Relaxed structures: Ag2ZnGeSe4

In Ag2ZnGeSe4, one Se atom in 16 was replaced by Cl or As. All runs used one cell of 32 atoms, in which the atoms and the lattice relaxed.

Ag2ZnGeSe4 (I-4), relaxed in HSE06:
{"group": "I-4", "cell": {"a": 6.025, "c": 11.085}, "sites": [["Ag", "2a", 0, 0, 0], ["Ag", "2d", 0, 0.5, 0.75], ["Ge", "2c", 0, 0.5, 0.25], ["Se", "8g", 0.216, 0.2595, 0.3732], ["Zn", "2b", 0, 0, 0.5]]}

Cl substituting for Se in Ag2ZnGeSe4 (I-4), 1 in 16, spin-polarized, relaxed in HSE06:
32
Lattice="6.0184 -5.9575 0.0346 -6.0729 -6.012 -0.0933 -0.0941 5.9292 -11.2127" pbc="T T T"
Ag -0.006 -5.912 -11.221
Zn -3.124 -2.99 -11.24
Zn -3.035 2.936 -11.218
Se -1.566 -4.297 -9.821
Se 1.318 -1.756 -9.842
Se -4.695 -1.725 -9.812
Se -1.543 1.601 -9.784
Ag 2.844 -0.007 -8.512
Ge -0.112 -3.026 -8.429
Ag -3.122 -0.07 -8.383
Ge -0.123 2.953 -8.435
Se 4.481 -1.602 -7.105
Se 1.189 1.511 -7.067
Se 1.152 -4.484 -7.03
Se -1.37 -1.569 -7.02
Zn -0.291 -6.09 -5.81
Ag -3.047 -3.212 -5.832
Ag 2.889 -3.096 -5.562
Zn -0.041 -0.027 -5.575
Cl 1.178 -7.406 -4.575
Se -1.579 -4.686 -4.227
Se 4.425 -4.7 -4.153
Se 1.556 -1.278 -4.148
Ge -3.065 -5.971 -2.885
Ag -0.164 -9.052 -2.817
Ge 3.068 -6.042 -2.676
Ag 0.017 -3.05 -2.746
Se -1.737 -7.373 -1.481
Se -4.302 -4.444 -1.532
Se 1.785 -4.483 -1.347
Se -1.54 -1.437 -1.289
Ag 0.015 -5.943 -0.075

Cl substituting for Se in Ag2ZnGeSe4 (I-4), 1 in 16, spin-polarized, relaxed in PBEsol:
32
Lattice="5.9097 -5.851 0.0329 -5.9444 -5.8855 -0.0726 -0.0813 5.8314 -11.183" pbc="T T T"
Zn -3.019 -2.936 -11.212
Ag -5.85 0.08 -11.214
Zn -2.942 2.905 -11.171
Se -1.534 -4.268 -9.802
Se -4.557 -1.65 -9.808
Se 1.322 -1.672 -9.833
Se -1.535 1.525 -9.751
Ag 2.781 0.006 -8.48
Ge -0.099 -2.958 -8.394
Ag -3.088 -0.061 -8.359
Ge -0.114 2.906 -8.405
Se 4.359 -1.539 -7.07
Se 1.2 -4.396 -6.969
Se -1.382 -1.49 -6.99
Se 1.219 1.477 -7.016
Zn -0.266 -5.943 -5.774
Ag -2.944 -3.131 -5.78
Zn -0.035 -0.018 -5.55
Ag 2.888 -3.038 -5.527
Cl 1.17 -7.303 -4.546
Se -1.497 -4.536 -4.2
Se 1.514 -1.306 -4.162
Se 4.368 -4.592 -4.129
Ge -2.993 -5.846 -2.859
Ag -0.15 -8.846 -2.79
Ge 2.969 -5.994 -2.705
Ag 0.009 -2.948 -2.729
Se -4.246 -4.304 -1.508
Se -1.638 -7.232 -1.433
Se 1.716 -4.376 -1.374
Se -1.464 -1.404 -1.254
Ag 0.046 -5.796 -0.058

Cl substituting for Se in Ag2ZnGeSe4 (I-4), 1 in 16, spin-polarized, relaxed in r2SCAN:
32
Lattice="6.0053 -5.9286 0.0387 -6.0548 -5.9779 -0.0896 -0.0976 5.9051 -11.1385" pbc="T T T"
Zn -3.11 -2.981 -11.166
Ag -5.968 0.082 -11.179
Zn -3.011 2.931 -11.131
Se -1.572 -4.284 -9.759
Se -4.679 -1.715 -9.762
Se 1.316 -1.739 -9.792
Se -1.559 1.572 -9.714
Ag 2.809 0.007 -8.464
Ge -0.115 -3.005 -8.367
Ge -0.137 2.939 -8.375
Ag -3.138 -0.085 -8.32
Se 4.44 -1.578 -7.057
Se 1.156 -4.465 -6.965
Se -1.373 -1.538 -6.959
Se 1.189 1.508 -7.001
Zn -0.304 -6.049 -5.78
Ag -3.031 -3.184 -5.778
Ag 2.896 -3.098 -5.508
Zn -0.037 -0.023 -5.529
Cl 1.153 -7.388 -4.566
Se -1.555 -4.647 -4.198
Se 4.43 -4.68 -4.11
Se 1.546 -1.282 -4.129
Ge -3.056 -5.933 -2.864
Ag -0.165 -8.976 -2.787
Ge 3.059 -6.052 -2.662
Ag 0.008 -3.026 -2.716
Se -4.285 -4.377 -1.526
Se -1.727 -7.331 -1.447
Se 1.788 -4.455 -1.354
Se -1.509 -1.422 -1.245
Ag 0.033 -5.894 -0.083

As substituting for Se in Ag2ZnGeSe4 (I-4), 1 in 16, spin-polarized, relaxed in HSE06:
32
Lattice="5.9878 -6.0483 0.049 -5.9869 -6.0474 -0.036 -0.0807 6.0602 -11.1004" pbc="T T T"
Zn 2.925 -2.98 -11.067
Ag 5.897 -0.003 -11.005
Se -1.52 -4.3 -9.683
Se -4.588 -1.699 -9.721
Se 1.321 -1.682 -9.691
Se -1.532 1.754 -9.684
Ge -0.09 -2.999 -8.302
Ag -3.054 0.006 -8.321
Ag 2.918 -0.018 -8.332
Ge -0.064 3.046 -8.332
Se 1.22 1.566 -6.974
Se 1.238 -4.425 -6.948
Se -1.401 -1.564 -6.899
Se 4.635 -1.531 -6.941
Zn -0.003 -6.035 -5.552
Ag -3.114 -3.065 -5.509
Ag 2.986 -3.031 -5.518
Zn -0.054 0.007 -5.53
As 1.477 -7.379 -4.156
Se -1.569 -4.715 -4.151
Se 4.404 -4.733 -4.082
Se 1.532 -1.293 -4.131
Ag 0.111 -9.142 -2.811
Ge -2.988 -6.055 -2.809
Ge 2.937 -6.074 -2.753
Ag -0.01 -3.024 -2.741
Se -1.635 -7.525 -1.497
Se -4.257 -4.632 -1.386
Se 1.694 -4.577 -1.371
Se -1.699 -1.423 -1.403
Zn -2.956 -9.065 -0.045
Ag -0.049 -6.024 -0.001

As substituting for Se in Ag2ZnGeSe4 (I-4), 1 in 16, spin-polarized, relaxed in PBEsol:
32
Lattice="5.8796 -5.89 0.0276 -5.8948 -5.9053 -0.0194 -0.0362 5.9052 -11.1204" pbc="T T T"
Ag -0.051 -5.883 -11.088
Se -1.487 -4.244 -9.718
Se -4.468 -1.619 -9.741
Se 1.37 -1.6 -9.742
Se -1.5 1.647 -9.706
Ag 2.887 0.01 -8.364
Ge -0.046 -2.924 -8.328
Ag -2.985 0.001 -8.321
Ge -0.037 2.97 -8.347
Se 4.519 -1.466 -6.96
Se 1.27 1.503 -6.962
Se 1.273 -4.359 -6.934
Se -1.383 -1.5 -6.912
Zn 0.013 -5.932 -5.553
Ag -3.005 -2.984 -5.541
Ag 2.96 -2.969 -5.548
Zn -0.046 0.016 -5.529
As 1.427 -7.309 -4.185
Se -1.498 -4.562 -4.166
Se 1.5 -1.315 -4.171
Se 4.361 -4.566 -4.091
Ag 0.046 -8.867 -2.766
Ge 2.86 -5.963 -2.81
Ge -2.949 -5.902 -2.812
Ag 0 -2.94 -2.753
Se -1.601 -7.333 -1.428
Se -4.238 -4.478 -1.376
Se 1.628 -4.447 -1.388
Se -1.616 -1.412 -1.395
Zn -2.937 -8.85 -0.038
Ag -0.031 -5.853 -0.002
Zn -2.918 -2.921 -0.019

As substituting for Se in Ag2ZnGeSe4 (I-4), 1 in 16, spin-polarized, relaxed in r2SCAN:
32
Lattice="5.9774 -6.0248 0.0457 -5.9744 -6.022 -0.0335 -0.0767 6.0352 -11.017" pbc="T T T"
Ag 5.883 0.004 -10.927
Se -4.568 -1.682 -9.662
Se -1.527 -4.287 -9.616
Se 1.332 -1.668 -9.637
Se -1.545 1.743 -9.612
Ag -3.043 -0.005 -8.256
Ag 2.917 -0.026 -8.277
Ge -0.061 3.036 -8.268
Ge -0.079 -2.988 -8.24
Se 1.249 -4.424 -6.886
Se 4.625 -1.513 -6.881
Se 1.232 1.546 -6.916
Se -1.393 -1.543 -6.837
Zn 0.014 -6.024 -5.498
Ag -3.103 -3.033 -5.47
Ag 2.992 -3.032 -5.479
Zn -0.052 0.017 -5.481
As 1.47 -7.375 -4.136
Se -1.554 -4.689 -4.138
Se 1.521 -1.3 -4.117
Se 4.415 -4.703 -4.042
Ag 0.111 -9.071 -2.775
Ge -2.985 -6.028 -2.795
Ge 2.926 -6.067 -2.746
Ag -0.003 -3.022 -2.724
Se -1.635 -7.497 -1.468
Se -4.257 -4.6 -1.368
Se 1.686 -4.559 -1.356
Se -1.682 -1.434 -1.39
Zn -2.956 -9.032 -0.048
Zn 3.003 -9.002 0.026
Ag -0.06 -5.989 0.005
